Relaxed point defects in S6CH3 (R-3m)

Each is one defect in a periodic cell, named by the atoms that it adds and removes. Nearby atoms may have rearranged, and its site needn't be the most stable one. Unless it was free, the lattice is the bulk crystal's, which may come from another functional.

P in place of one S atom (C6H18PS35, charge -1), loosely relaxed in r2SCAN+rVV10:
60
Lattice="5.3596 -9.2831 0 -5.3596 -9.2831 0 0 0 -11.5302" pbc="T T T"
S 3.712 -12.124 -11.516
S 2.052 -9.282 -11.526
S 1.66 -2.906 -11.494
H -0.871 -12.899 -10.768
H 0.896 -12.908 -10.763
H 0.011 -11.374 -10.771
S 0.032 -16.131 -10.425
C 0.014 -12.392 -10.368
S -3.167 -10.489 -10.388
S 3.274 -10.475 -10.381
S -0.023 -8.664 -8.879
S -2.12 -4.978 -8.853
S 2.071 -4.989 -8.851
C 0.006 -12.384 -8.848
H -0.88 -11.869 -8.458
H 0.003 -13.401 -8.441
H 0.886 -11.87 -8.444
S -1.652 -9.056 -7.687
S 1.637 -9.052 -7.684
S -3.294 -6.197 -7.69
S 3.272 -6.191 -7.692
S -1.673 -3.342 -7.693
S 1.626 -3.34 -7.714
H 0.001 -17.544 -6.925
H -4.477 -9.79 -6.931
H 4.477 -9.788 -6.931
S -2.035 -7.383 -6.575
S 2.043 -7.391 -6.562
S -0.017 -3.795 -6.566
C -5.359 -9.281 -6.526
S -0.008 -14.773 -4.957
S -2.047 -11.175 -4.955
S 2.015 -11.19 -4.961
C -0.002 -0.002 -5.005
H -4.481 -8.777 -4.598
H 4.473 -8.778 -4.604
H -0.003 -1.023 -4.607
S 1.616 -9.52 -3.851
S -1.665 -15.221 -3.826
S 1.633 -15.233 -3.814
S -3.296 -12.372 -3.839
S 3.263 -12.373 -3.839
S -1.671 -9.505 -3.836
H -0.887 -6.683 -3.088
H 0.879 -6.689 -3.096
H 0.003 -5.154 -3.089
S -2.111 -13.578 -2.677
S 2.082 -13.589 -2.671
C 0 -6.175 -2.691
S -0.046 -9.895 -2.641
C 0.003 -6.181 -1.171
S -3.186 -8.107 -1.144
S 3.258 -8.077 -1.146
S 0.035 -2.431 -1.105
H -0.015 -7.202 -0.776
H -0.877 -5.665 -0.77
H 0.89 -5.678 -0.77
S 1.652 -15.674 -0.051
P -1.903 -9.288 -0.009
S 3.704 -6.433 -0.005

P in place of one S atom (C6H18PS35, charge +1), loosely relaxed in r2SCAN+rVV10:
60
Lattice="5.3596 -9.2831 0 -5.3596 -9.2831 0 0 0 -11.5302" pbc="T T T"
S -3.67 -6.811 -11.403
S -1.367 -2.729 -11.416
H -0.898 -12.894 -10.763
H 0.866 -12.89 -10.78
H -0.012 -11.358 -10.765
C -0.013 -12.38 -10.368
S -0.034 -16.363 -10.345
S 3.359 -10.385 -10.329
S -3.33 -10.287 -10.082
C -0.003 -12.384 -8.846
S -0.068 -8.565 -8.839
S -2.071 -5.006 -8.818
S 2.045 -4.993 -8.842
H -0.003 -13.405 -8.449
H -0.882 -11.873 -8.435
H 0.884 -11.876 -8.45
S -1.703 -9.028 -7.679
S 1.587 -9.043 -7.719
S -3.325 -6.168 -7.679
S 3.269 -6.204 -7.721
S -1.652 -3.334 -7.703
S 1.636 -3.342 -7.696
H -0.002 -17.548 -6.926
H -4.481 -9.801 -6.919
H 4.47 -9.795 -6.92
S 2.041 -7.394 -6.586
S -0.015 -3.781 -6.551
C 5.355 -9.284 -6.523
S -2.132 -7.375 -6.534
C -0.002 -18.562 -5.002
S -2.094 -11.172 -4.972
S 2.127 -11.191 -4.975
S 0.017 -14.763 -4.938
H -4.476 -8.764 -4.606
H 4.475 -8.766 -4.601
H 0 -1.016 -4.6
S 1.676 -9.522 -3.877
S -1.626 -15.221 -3.797
S 1.665 -15.206 -3.793
S -3.286 -12.366 -3.802
S 3.332 -12.365 -3.796
S -1.625 -9.538 -3.821
H -0.884 -6.699 -3.083
H 0.883 -6.701 -3.06
H 0 -5.171 -3.071
S -2.042 -13.552 -2.678
S 2.091 -13.55 -2.662
S 0.052 -10.001 -2.72
C -0.005 -6.19 -2.669
S -3.508 -8.301 -1.31
S 3.27 -8.087 -1.171
S 0.055 -2.086 -1.189
C -0.025 -6.19 -1.148
H -0.913 -5.678 -0.76
H -0.028 -7.211 -0.746
H 0.857 -5.685 -0.734
P -2.287 -9.676 -0.291
S -3.506 -11.629 -0.113
S -1.594 -15.751 -0.012
S 2.095 -9.315 -0.014

P in place of one S atom (C6H18PS35, atomic moments summing to 0.5 μB), relaxed in r2SCAN+rVV10:
60
Lattice="5.3596 -9.2831 0 -5.3596 -9.2831 0 0 0 -11.5302" pbc="T T T"
S 3.715 -12.128 -11.529
S -2.035 -9.3 -11.497
S 2.065 -9.284 -11.525
S 1.654 -2.909 -11.466
H -0.879 -12.882 -10.76
H 0.887 -12.904 -10.767
H 0.025 -11.363 -10.757
S 0.016 -16.14 -10.39
C 0.013 -12.384 -10.359
S 3.267 -10.484 -10.373
P -3.453 -10.4 -10.371
C 0.022 -12.391 -8.839
S 0 -8.614 -8.818
S -2.065 -4.999 -8.844
S 2.093 -5.005 -8.835
H 0.015 -13.412 -8.443
H -0.853 -11.874 -8.425
H 0.912 -11.89 -8.44
S -1.646 -9.055 -7.669
S 1.651 -9.048 -7.675
S -3.285 -6.191 -7.697
S 3.305 -6.199 -7.684
S -1.637 -3.341 -7.713
S 1.672 -3.346 -7.702
H -0.005 -17.534 -6.927
H -4.488 -9.785 -6.946
H 4.465 -9.777 -6.93
S 0.013 -3.775 -6.569
C 5.353 -9.273 -6.532
S -2.075 -7.39 -6.55
S 2.071 -7.386 -6.549
S 0.018 -14.782 -4.961
S -2.09 -11.196 -4.976
S 2.066 -11.189 -4.984
C -5.353 -9.283 -5.012
H -4.466 -8.776 -4.614
H 4.487 -8.775 -4.599
H 0.009 -1.023 -4.617
S 1.63 -9.525 -3.865
S -1.63 -15.237 -3.82
S 1.671 -15.225 -3.827
S -3.302 -12.398 -3.831
S 3.303 -12.361 -3.839
S -1.674 -9.538 -3.843
H -0.868 -6.689 -3.131
H 0.898 -6.719 -3.091
H 0.041 -5.174 -3.099
S -2.08 -13.587 -2.686
S 2.103 -13.572 -2.69
S -0.013 -9.96 -2.71
C 0.014 -6.196 -2.705
C -0.019 -6.206 -1.185
S -3.279 -8.12 -1.132
S 3.284 -8.085 -1.133
S 0.016 -2.415 -1.109
H -0.054 -7.228 -0.792
H -0.898 -5.676 -0.799
H 0.867 -5.719 -0.76
S -1.631 -15.713 -0.008
S -3.696 -6.453 -0.032
